Relaxed structures: P-3m1 SrMg2As2(10-11) on P-3m1 SrZn2As2(10-11)

1 cell of SrMg2As2(10-11) on 1 of SrZn2As2(10-11), with [1-210] along [1-210]; the film is strained by −2.5% and −4.5% in the plane and +1.6% along its normal. The learned potential PET-MAD placed the film on the substrate, for up to three pairs of terminations. DFT then relaxed up to 6 Å on each side of the interface, with the rest of the substrate held and the rest of the film rigid, and the same atoms of each slab alone.

The interface (26 As, 12 Mg, 13 Sr and 14 Zn atoms), relaxed in r2SCAN+rVV10:
65
Lattice="4.2022 0 0 -2.1011 8.1093 0 0 0 56" pbc="T T F"
Zn -0.003 2.88 7.412
As 2.097 4.111 7.566
Sr -0.009 6.382 7.749
As -0.008 0.538 7.948
Zn 2.095 1.651 8.87
Zn 2.102 4.517 10.085
As -0.003 5.735 10.823
Sr 2.096 8.035 11.055
As 2.098 2.232 11.29
Zn 0 3.435 12.005
Zn 0 6.194 13.335
As 2.101 7.382 14.095
Sr 2.101 1.577 14.296
As 0 3.88 14.496
Zn 2.101 5.069 15.257
Zn 2.101 7.827 16.587
As 2.101 0.906 17.348
Sr 0 3.21 17.548
As 2.101 5.514 17.748
Zn 0 6.702 18.509
Zn 2.101 1.351 19.839
As 0 2.539 20.6
Sr 2.101 4.843 20.8
As 0 7.147 21.001
Zn 0 0.226 21.761
Zn 0 2.984 23.091
As 2.102 4.162 23.835
Sr -0.001 6.471 24.037
As -0.003 0.674 24.255
Zn 2.098 1.861 25.017
Zn 2.103 4.606 26.31
As 0.002 5.781 27.057
Sr -0.001 0.023 27.29
As 2.099 2.315 27.525
Zn -0.002 3.489 28.294
Mg 0 6.211 29.627
As 2.102 7.536 30.413
Sr 2.1 1.684 30.614
As -0.001 3.881 30.862
Mg 2.1 5.189 31.68
Mg 2.101 7.967 33.025
As 2.101 1.159 33.836
Sr -0.001 3.384 34.072
As 2.1 5.619 34.309
Mg -0.001 6.933 35.108
Mg 2.099 1.587 36.472
As -0.001 2.883 37.278
Sr 2.1 5.11 37.509
As -0.001 7.34 37.745
Mg -0.001 0.528 38.552
Mg -0.002 3.292 39.916
As 2.1 4.588 40.722
Sr -0.001 6.815 40.952
As -0.001 0.935 41.188
Mg 2.1 2.233 41.995
Mg 2.099 4.996 43.359
As -0.001 6.311 44.111
Sr -0.002 0.43 44.373
As 2.1 2.668 44.657
Mg 0 3.992 45.45
Mg 0.002 6.812 46.712
As 2.103 8.068 47.581
Sr 2.103 2.139 47.844
As 0.003 4.409 48.107
Mg 2.103 5.743 48.63

The slab of P-3m1 SrZn2As2(10-11) alone (14 As, 7 Sr and 14 Zn atoms), relaxed in r2SCAN+rVV10:
35
Lattice="4.2022 0 0 -2.1011 8.1093 0 0 0 33.6" pbc="T T F"
Zn -0.003 2.88 6.667
As 2.097 4.111 6.821
Sr -0.009 6.382 7.005
As -0.008 0.538 7.203
Zn 2.095 1.651 8.125
Zn 2.102 4.517 9.34
As -0.003 5.735 10.078
Sr 2.096 8.035 10.31
As 2.098 2.232 10.545
Zn 0 3.435 11.26
Zn 0 6.194 12.59
As 2.101 7.382 13.35
Sr 2.101 1.577 13.551
As 0 3.88 13.751
Zn 2.101 5.069 14.512
Zn 2.101 7.827 15.842
As 2.101 0.906 16.603
Sr 0 3.21 16.803
As 2.101 5.514 17.003
Zn 0 6.702 17.764
Zn 2.101 1.351 19.094
As 0 2.539 19.855
Sr 2.101 4.843 20.055
As 0 7.147 20.256
Zn 0 0.226 21.017
Zn 0 2.984 22.346
As 2.101 4.171 23.081
Sr 0 6.491 23.3
As -0.002 0.679 23.519
Zn 2.099 1.872 24.283
Zn 2.102 4.803 25.499
As 0.001 5.884 26.419
Sr 0 0.055 26.585
As 2.101 2.303 26.793
Zn 0 3.527 26.894

The strained slab of P-3m1 SrMg2As2(10-11) alone (12 As, 12 Mg and 6 Sr atoms), relaxed in r2SCAN+rVV10:
30
Lattice="4.2022 0 0 -2.1011 8.1093 0 0 0 32" pbc="T T F"
Mg -0.002 6.187 6.61
As 2.099 7.526 7.106
Sr 2.099 1.676 7.4
As -0.003 3.856 7.635
Mg 2.099 5.122 8.499
Mg 2.1 7.934 9.775
As 2.1 1.141 10.579
Sr -0.001 3.378 10.846
As 2.1 5.615 11.104
Mg -0.001 6.924 11.876
Mg 2.1 1.578 13.241
As -0.001 2.874 14.046
Sr 2.1 5.101 14.277
As 0 7.331 14.513
Mg -0.001 0.519 15.32
Mg -0.001 3.283 16.684
As 2.1 4.579 17.49
Sr -0.001 6.806 17.72
As 0 0.927 17.956
Mg 2.1 2.224 18.763
Mg 2.1 4.988 20.127
As -0.001 6.302 20.879
Sr -0.001 0.422 21.141
As 2.1 2.659 21.425
Mg 0 3.984 22.218
Mg 0.002 6.804 23.48
As 2.103 8.059 24.349
Sr 2.103 2.13 24.612
As 0.003 4.4 24.876
Mg 2.104 5.734 25.399
